Relaxed point defects in Mn3FeCo4 (P4/mmm)

Each is one defect in a periodic cell, named by the atoms that it adds and removes. Nearby atoms may have rearranged, and its site needn't be the most stable one. Unless it was free, the lattice is the bulk crystal's, which may come from another functional.

One interstitial H atom (Co32Fe8HMn24, net moment 137.6 μB), relaxed in r2SCAN with the lattice free:
65
Lattice="-5.6867 -5.6864 0.0002 0 -5.6859 -11.4206 0 -22.7446 -22.8407" pbc="T T T"
Co -4.263 -29.843 -29.947
Co -1.421 -27.001 -29.948
Fe -2.842 -28.421 -28.564
Fe -0.005 -25.573 -28.578
Co -4.263 -27 -27.183
Co -1.421 -24.156 -27.187
Mn -5.682 -28.417 -25.697
Mn -2.845 -25.58 -25.697
Mn -2.825 -22.751 -25.697
Co -4.263 -27 -24.26
Co -4.263 -24.156 -24.253
Co -1.421 -24.156 -24.255
Co -1.42 -21.314 -24.254
Mn -5.683 -28.421 -22.845
Mn -5.683 -25.581 -22.845
Mn -2.842 -25.581 -22.845
Mn -2.833 -22.745 -22.83
Mn -2.833 -19.886 -22.832
Mn -0.006 -17.059 -22.83
Co -4.263 -24.161 -21.427
Co -4.263 -21.316 -21.425
Co -1.418 -21.315 -21.427
Co -1.42 -18.473 -21.425
Mn -5.684 -25.581 -20.003
Mn -5.684 -22.736 -19.999
Mn -2.842 -22.736 -19.999
Mn -2.842 -19.895 -19.999
Co -4.263 -21.315 -18.522
Co -4.263 -18.474 -18.528
Co -1.419 -18.473 -18.528
Co -1.418 -15.629 -18.527
Fe -2.834 -17.058 -17.159
Fe -5.683 -22.735 -17.143
Fe -5.683 -19.894 -17.143
Fe -2.842 -19.894 -17.143
Co -4.263 -18.471 -15.767
Co -4.263 -15.641 -15.849
Co -1.42 -15.628 -15.767
Co -1.418 -12.784 -15.767
Mn -5.68 -19.894 -14.276
H -4.263 -15.312 -14.292
Mn -2.809 -14.178 -14.277
Mn -0.013 -11.379 -14.277
Co -4.263 -12.784 -12.833
Co -1.418 -12.784 -12.835
Co -1.419 -9.942 -12.833
Co -4.263 -15.642 -12.746
Mn -2.842 -11.363 -11.425
Mn -0.006 -8.514 -11.412
Co -4.263 -12.785 -10.007
Co -4.263 -9.943 -10.01
Co -1.421 -9.943 -10.007
Co -1.418 -7.101 -10.004
Mn -5.683 -14.209 -8.579
Mn -5.684 -11.365 -8.583
Mn -2.841 -11.365 -8.583
Mn -2.842 -8.522 -8.583
Co -4.263 -9.944 -7.114
Co -1.42 -7.1 -7.108
Fe -2.833 -8.515 -5.737
Fe -0.005 -5.686 -5.738
Co -4.263 -7.098 -4.348
Co -1.419 -4.255 -4.347
Mn -2.843 -5.673 -2.856
Mn -0.029 -2.806 -2.857

One Mn vacancy (Co48Fe12Mn35, net moment 205.8 μB), relaxed in r2SCAN:
95
Lattice="5.6795 -8.5193 0 5.6795 8.5193 0 2.8398 -5.6795 11.3903" pbc="T T T"
Mn 5.68 -5.685 0.003
Mn 2.826 -2.838 0.003
Mn 8.562 -2.799 0.041
Mn 2.829 0 0
Mn 8.551 -0.042 0.033
Mn 11.316 -0.041 0.026
Mn 2.832 2.837 0
Mn 8.52 2.833 0.006
Mn 5.636 5.711 0.034
Co 7.072 -7.127 1.444
Co 4.257 -4.257 1.414
Co 7.106 -4.253 1.413
Co 4.254 -1.421 1.411
Co 7.055 -1.422 1.411
Co 4.258 1.414 1.411
Co 7.107 1.407 1.415
Co 4.257 4.214 1.412
Co 7.087 4.267 1.416
Co 1.411 -1.379 1.463
Co 9.978 1.414 1.463
Co 5.649 -8.546 2.823
Mn 5.686 -5.658 2.847
Mn 8.514 -5.682 2.84
Mn 2.833 -2.842 2.841
Mn 5.678 -2.84 2.843
Mn 8.555 -2.804 2.797
Mn 2.857 0.005 2.849
Mn 5.681 0.001 2.843
Mn 8.55 -0.046 2.804
Mn 5.684 2.836 2.841
Mn 8.514 2.838 2.839
Mn 5.632 5.709 2.803
Co 7.073 -9.918 4.297
Co 7.073 -7.124 4.295
Co 4.257 -4.259 4.317
Co 7.108 -4.252 4.312
Co 9.938 -4.25 4.307
Co 4.258 -1.421 4.317
Co 7.11 -1.421 4.308
Co 9.975 -1.384 4.329
Co 4.258 1.42 4.317
Co 7.106 1.412 4.309
Co 9.959 1.397 4.296
Co 7.091 4.267 4.31
Fe 5.684 -8.512 5.72
Fe 8.515 -8.521 5.693
Fe 5.679 -5.678 5.689
Fe 8.518 -5.678 5.69
Fe 2.833 -2.837 5.691
Fe 5.682 -2.838 5.694
Fe 8.524 -2.835 5.69
Fe 11.36 -2.842 5.694
Fe 5.682 -0.003 5.693
Fe 8.518 0.003 5.694
Fe 5.681 2.84 5.69
Fe 8.518 2.839 5.687
Co 7.099 -9.94 7.075
Co 4.257 -7.097 7.072
Co 7.1 -7.097 7.072
Co 9.938 -7.1 7.072
Co 4.257 -4.258 7.071
Co 7.1 -4.258 7.073
Co 9.938 -4.26 7.071
Co 4.258 -1.42 7.073
Co 7.1 -1.42 7.075
Co 9.938 -1.42 7.078
Co 7.098 1.419 7.069
Co 7.098 4.259 7.074
Mn 11.354 -5.678 8.55
Mn 8.519 2.842 8.55
Mn 8.518 -11.361 8.556
Mn 5.676 -8.518 8.557
Mn 8.519 -8.519 8.552
Mn 5.676 -5.679 8.552
Mn 8.52 -5.68 8.551
Mn 5.677 -2.84 8.553
Mn 8.518 -2.841 8.553
Mn 11.357 -2.841 8.555
Mn 5.675 -0.003 8.551
Mn 8.52 -0.003 8.553
Co 7.095 1.418 9.935
Co 7.098 -9.941 9.978
Co 9.944 -9.935 9.98
Co 4.248 -7.099 9.985
Co 7.097 -7.1 9.979
Co 9.942 -7.103 9.981
Co 4.254 -4.265 9.983
Co 7.098 -4.26 9.978
Co 9.942 -4.264 9.982
Co 12.776 -4.269 9.985
Co 7.096 -1.416 9.979
Co 9.933 -1.416 9.981
Mn 8.519 -8.525 11.386
Mn 8.519 -5.678 11.386
Mn 8.523 -2.841 11.388

One Fe vacancy (Co48Fe11Mn36, net moment 204.4 μB), relaxed in r2SCAN:
95
Lattice="5.6795 -8.5193 0 5.6795 8.5193 0 2.8398 -5.6795 11.3903" pbc="T T T"
Mn 5.675 -5.68 0
Mn 2.84 -2.839 0.004
Mn 5.676 -2.842 0
Mn 8.52 -2.842 0
Mn 2.841 2.839 0.001
Mn 5.676 2.836 0.004
Mn 8.519 2.836 0.004
Mn 5.676 5.681 0.003
Co 7.098 -7.1 1.416
Co 4.257 -4.261 1.418
Co 7.099 -4.261 1.417
Co 1.417 -1.421 1.415
Co 4.258 -1.421 1.416
Co 7.1 -1.421 1.415
Co 9.938 -1.422 1.417
Co 4.259 1.419 1.417
Co 7.098 1.418 1.416
Co 9.936 1.42 1.417
Co 4.26 4.258 1.418
Co 7.097 4.258 1.423
Mn 5.678 -8.52 2.834
Mn 5.679 -5.682 2.848
Mn 8.518 -5.68 2.847
Mn 2.834 -2.839 2.846
Mn 5.682 -2.84 2.845
Mn 8.521 -2.839 2.849
Mn 2.834 -0.003 2.846
Mn 5.682 -0.003 2.846
Mn 8.518 0 2.849
Mn 5.679 2.838 2.85
Mn 8.517 2.838 2.85
Mn 5.678 5.678 2.849
Co 7.081 -9.93 4.334
Co 7.075 -7.123 4.342
Co 4.257 -4.261 4.319
Co 7.107 -4.255 4.327
Co 9.938 -4.254 4.329
Co 4.257 -1.422 4.319
Co 7.108 -1.421 4.328
Co 9.956 -1.403 4.345
Co 4.256 1.418 4.319
Co 7.107 1.411 4.33
Co 9.948 1.405 4.335
Co 7.089 4.266 4.33
Co 5.649 -8.547 5.731
Fe 8.53 -8.518 5.695
Fe 5.683 -5.664 5.697
Fe 8.512 -5.686 5.697
Fe 2.836 -2.842 5.695
Fe 5.677 -2.842 5.695
Fe 8.552 -2.809 5.74
Fe 11.319 -2.816 5.739
Fe 5.678 0 5.696
Fe 8.545 -0.038 5.74
Fe 5.683 2.833 5.698
Fe 8.514 2.84 5.698
Co 7.107 -9.921 7.05
Co 4.277 -7.086 7.051
Co 7.083 -7.115 7.07
Co 9.936 -7.104 7.079
Co 4.257 -4.257 7.078
Co 7.106 -4.254 7.078
Co 9.937 -4.295 7.067
Co 4.256 -1.422 7.079
Co 7.067 -1.421 7.067
Co 7.107 1.41 7.078
Co 7.089 4.267 7.077
Mn 5.634 -8.562 8.519
Mn 8.562 -2.797 8.508
Mn 11.315 -2.805 8.515
Mn 8.555 -0.043 8.515
Mn 8.518 2.836 8.549
Mn 8.51 -11.357 8.55
Mn 8.513 -8.52 8.554
Mn 5.68 -5.681 8.552
Mn 8.515 -5.681 8.552
Mn 11.36 -5.681 8.552
Mn 5.681 -2.841 8.554
Mn 5.681 -0.002 8.553
Co 7.086 -9.94 9.971
Co 9.937 -9.941 9.977
Co 4.258 -7.11 9.97
Co 7.09 -7.108 9.97
Co 9.938 -7.101 9.976
Co 4.258 -4.26 9.975
Co 7.106 -4.253 9.97
Co 9.937 -4.252 9.972
Co 12.77 -4.253 9.97
Co 7.108 -1.422 9.973
Co 9.937 -1.422 10.028
Co 7.105 1.412 9.97
Mn 5.679 -5.68 11.388
Mn 8.517 -5.68 11.389
Mn 11.359 -5.68 11.389
Mn 8.516 2.839 11.386

One Co vacancy (Co47Fe12Mn36, net moment 203.7 μB), relaxed in r2SCAN:
95
Lattice="5.6795 -8.5193 0 5.6795 8.5193 0 2.8398 -5.6795 11.3903" pbc="T T T"
Mn 5.677 -5.677 0
Mn 2.841 -2.84 0.005
Mn 5.678 -2.84 0.005
Mn 8.52 -2.84 0.005
Mn 2.842 -0.002 0
Mn 5.676 0.001 0.003
Mn 8.522 0.001 0.002
Mn 2.842 2.843 -0.001
Mn 5.677 2.84 0.002
Mn 8.522 2.839 0.002
Mn 5.678 5.68 0.005
Mn 5.678 8.517 0
Co 7.1 -7.099 1.366
Co 4.268 -4.267 1.424
Co 7.099 -4.269 1.423
Co 1.42 -1.411 1.423
Co 4.252 -1.413 1.425
Co 7.099 -1.42 1.418
Co 9.947 -1.413 1.424
Co 4.248 1.42 1.422
Co 7.099 1.42 1.417
Co 9.951 1.42 1.422
Co 4.252 4.252 1.424
Co 7.099 4.259 1.418
Mn 2.843 -2.84 2.842
Mn 5.677 -2.84 2.842
Mn 8.522 -2.84 2.842
Mn 5.675 0 2.84
Mn 8.524 0 2.84
Mn 5.675 2.84 2.84
Mn 8.524 2.839 2.84
Mn 5.677 5.68 2.842
Mn 5.724 -8.477 2.886
Mn 5.723 -5.722 2.886
Mn 8.476 -5.722 2.886
Mn 2.796 0.042 2.886
Co 7.1 -9.974 4.324
Co 4.268 -4.268 4.314
Co 9.931 -4.268 4.314
Co 7.099 -4.225 4.325
Co 4.252 -1.412 4.314
Co 7.099 -1.416 4.313
Co 9.947 -1.412 4.314
Co 4.29 1.42 4.325
Co 7.099 1.42 4.313
Co 9.909 1.42 4.325
Co 7.099 4.256 4.313
Fe 5.72 -8.48 5.651
Fe 8.479 -8.48 5.651
Fe 5.72 -5.718 5.652
Fe 8.479 -5.718 5.652
Fe 2.845 -2.843 5.695
Fe 5.675 -2.836 5.695
Fe 8.524 -2.836 5.696
Fe 11.354 -2.843 5.696
Fe 5.679 -0.002 5.697
Fe 8.52 -0.002 5.697
Fe 5.679 2.842 5.698
Fe 8.52 2.842 5.697
Co 7.099 -9.934 7.065
Co 4.268 -7.098 7.065
Co 7.099 -7.099 7.072
Co 9.93 -7.099 7.066
Co 4.268 -4.267 7.065
Co 7.099 -4.265 7.066
Co 9.931 -4.267 7.066
Co 4.251 -1.413 7.064
Co 7.099 -1.419 7.074
Co 9.948 -1.412 7.065
Co 7.099 1.42 7.074
Co 7.099 4.259 7.074
Mn 8.52 -11.358 8.542
Mn 5.679 -8.52 8.544
Mn 8.519 -8.521 8.544
Mn 5.68 -5.679 8.543
Mn 8.519 -5.679 8.545
Mn 11.355 -5.681 8.547
Mn 5.678 -2.839 8.542
Mn 8.52 -2.839 8.543
Mn 11.358 -2.839 8.543
Mn 5.675 0.002 8.546
Mn 8.523 0.002 8.546
Mn 8.523 2.838 8.545
Co 7.1 -9.94 9.974
Co 9.938 -9.939 9.976
Co 4.262 -7.1 9.977
Co 7.098 -7.099 9.975
Co 9.937 -7.1 9.977
Co 4.26 -4.26 9.969
Co 7.098 -4.259 9.973
Co 9.938 -4.259 9.975
Co 12.781 -4.26 9.973
Co 7.099 -1.42 9.974
Co 9.94 -1.42 9.976
Co 7.1 1.42 9.975
